Relaxed structures: Fm-3m KBr(110) on Pm-3m CsPbCl3(110)

3 cells of KBr(110) on 2 of CsPbCl3(110), with [1-1-2] along [1-10]; the film is strained by −0.8% and −0.8% in the plane and +0.7% along its normal. The learned potential PET-MAD placed the film on the substrate, for up to three pairs of terminations. DFT then relaxed up to 6 Å on each side of the interface, with the rest of the substrate held and the rest of the film rigid, and the same atoms of each slab alone.

The interface (24 Br, 30 Cl, 10 Cs, 24 K and 10 Pb atoms), relaxed in r2SCAN+rVV10:
98
Lattice="0 7.9551 0 -11.2503 0 0 0 0 50.4" pbc="T T F"
Cl -8.445 6.743 6.956
Cl -2.82 6.743 6.956
Pb -8.446 4.307 8.049
Pb -2.821 4.307 8.049
Cl -5.628 4.157 8.482
Cl -0.002 4.157 8.482
Cs -5.63 0.031 8.556
Cs -0.005 0.031 8.556
Cl -8.446 1.853 9.968
Cl -2.82 1.853 9.968
Cl -8.435 5.548 10.433
Cl -2.81 5.548 10.433
Pb -8.438 0 12.111
Cl -5.625 0 12.111
Pb -2.813 0 12.111
Cl 0 0 12.111
Cs -5.625 3.978 12.111
Cs 0 3.978 12.111
Cl -8.438 1.989 14.1
Cl -2.813 1.989 14.1
Cl -8.438 5.966 14.1
Cl -2.813 5.966 14.1
Cs -5.625 0 16.089
Cs 0 0 16.089
Pb -8.438 3.978 16.089
Cl -5.625 3.978 16.089
Pb -2.813 3.978 16.089
Cl 0 3.978 16.089
Cl -8.438 1.989 18.077
Cl -2.813 1.989 18.077
Cl -8.438 5.966 18.077
Cl -2.813 5.966 18.077
Pb -8.438 0 20.066
Cl -5.625 0 20.066
Pb -2.813 0 20.066
Cl 0 0 20.066
Cs -5.625 3.978 20.066
Cs 0 3.978 20.066
Cl -8.863 5.744 21.893
Cl -2.52 5.71 21.932
Cl -2.633 2.016 22.063
Cl -8.437 1.992 22.161
Cs -5.418 0.507 23.506
Cl -5.627 4.199 23.522
Cs -0.091 7.952 23.754
Pb -2.932 4.038 24.155
Pb -8.358 4.563 24.361
Cl -11.118 3.555 24.913
Cl -8.023 7.195 25.169
Cl -3.147 6.436 25.436
Br -3.686 2.117 26.705
K -9.31 1.631 27.16
Br -7.434 4.181 27.246
K -5.583 6.904 27.222
Br -11.125 7.12 27.346
K -1.577 4.548 27.413
K -1.837 0.49 29.39
Br -7.33 0.426 29.482
K -5.433 3.039 29.452
K -9.239 5.733 29.502
Br -11.087 3.035 29.554
Br -3.658 5.741 29.554
K -9.242 1.748 31.83
Br -3.617 1.748 31.83
Br -7.367 4.399 31.83
K -1.742 4.399 31.83
Br -11.117 7.051 31.83
K -5.492 7.051 31.83
Br -7.367 0.422 34.159
K -1.742 0.422 34.159
Br -11.117 3.074 34.159
K -5.492 3.074 34.159
K -9.242 5.725 34.159
Br -3.617 5.725 34.159
K -9.242 1.748 36.488
Br -3.617 1.748 36.488
Br -7.367 4.399 36.488
K -1.742 4.399 36.488
Br -11.117 7.051 36.488
K -5.492 7.051 36.488
Br -7.367 0.422 38.817
K -1.742 0.422 38.817
Br -11.117 3.074 38.817
K -5.492 3.074 38.817
K -9.242 5.725 38.817
Br -3.617 5.725 38.817
K -9.237 1.75 41.189
Br -3.617 1.755 41.154
Br -7.367 4.407 41.154
K -1.737 4.402 41.189
Br -11.118 7.059 41.154
K -5.487 7.054 41.189
Br -7.363 0.416 43.444
K -1.752 0.424 43.384
Br -11.114 3.068 43.444
K -5.502 3.076 43.384
K -9.252 5.727 43.384
Br -3.613 5.72 43.444

The strained slab of Fm-3m KBr(110) alone (24 Br and 24 K atoms), relaxed in r2SCAN+rVV10:
48
Lattice="0 7.9551 0 -11.2503 0 0 0 0 30.24" pbc="T T F"
Br -3.615 1.741 7.001
Br -7.365 4.393 7.001
Br -11.115 7.045 7.001
K -9.252 1.748 7.06
K -1.752 4.4 7.06
K -5.502 7.051 7.06
Br -7.371 0.425 9.289
K -1.74 0.421 9.254
Br -11.121 3.076 9.289
K -5.49 3.073 9.254
K -9.24 5.725 9.254
Br -3.621 5.728 9.289
K -9.242 1.748 11.625
Br -3.617 1.748 11.625
Br -7.367 4.399 11.625
K -1.742 4.399 11.625
Br -11.117 7.051 11.625
K -5.492 7.051 11.625
Br -7.367 0.422 13.954
K -1.742 0.422 13.954
Br -11.117 3.074 13.954
K -5.492 3.074 13.954
K -9.242 5.725 13.954
Br -3.617 5.725 13.954
K -9.242 1.748 16.283
Br -3.617 1.748 16.283
Br -7.367 4.399 16.283
K -1.742 4.399 16.283
Br -11.117 7.051 16.283
K -5.492 7.051 16.283
Br -7.367 0.422 18.612
K -1.742 0.422 18.612
Br -11.117 3.074 18.612
K -5.492 3.074 18.612
K -9.242 5.725 18.612
Br -3.617 5.725 18.612
Br -3.617 1.755 20.949
Br -7.367 4.407 20.949
Br -11.118 7.059 20.949
K -9.237 1.75 20.984
K -1.737 4.402 20.984
K -5.487 7.054 20.984
Br -7.363 0.416 23.239
K -1.752 0.424 23.179
Br -11.114 3.068 23.239
K -5.502 3.076 23.179
K -9.252 5.727 23.179
Br -3.613 5.72 23.239
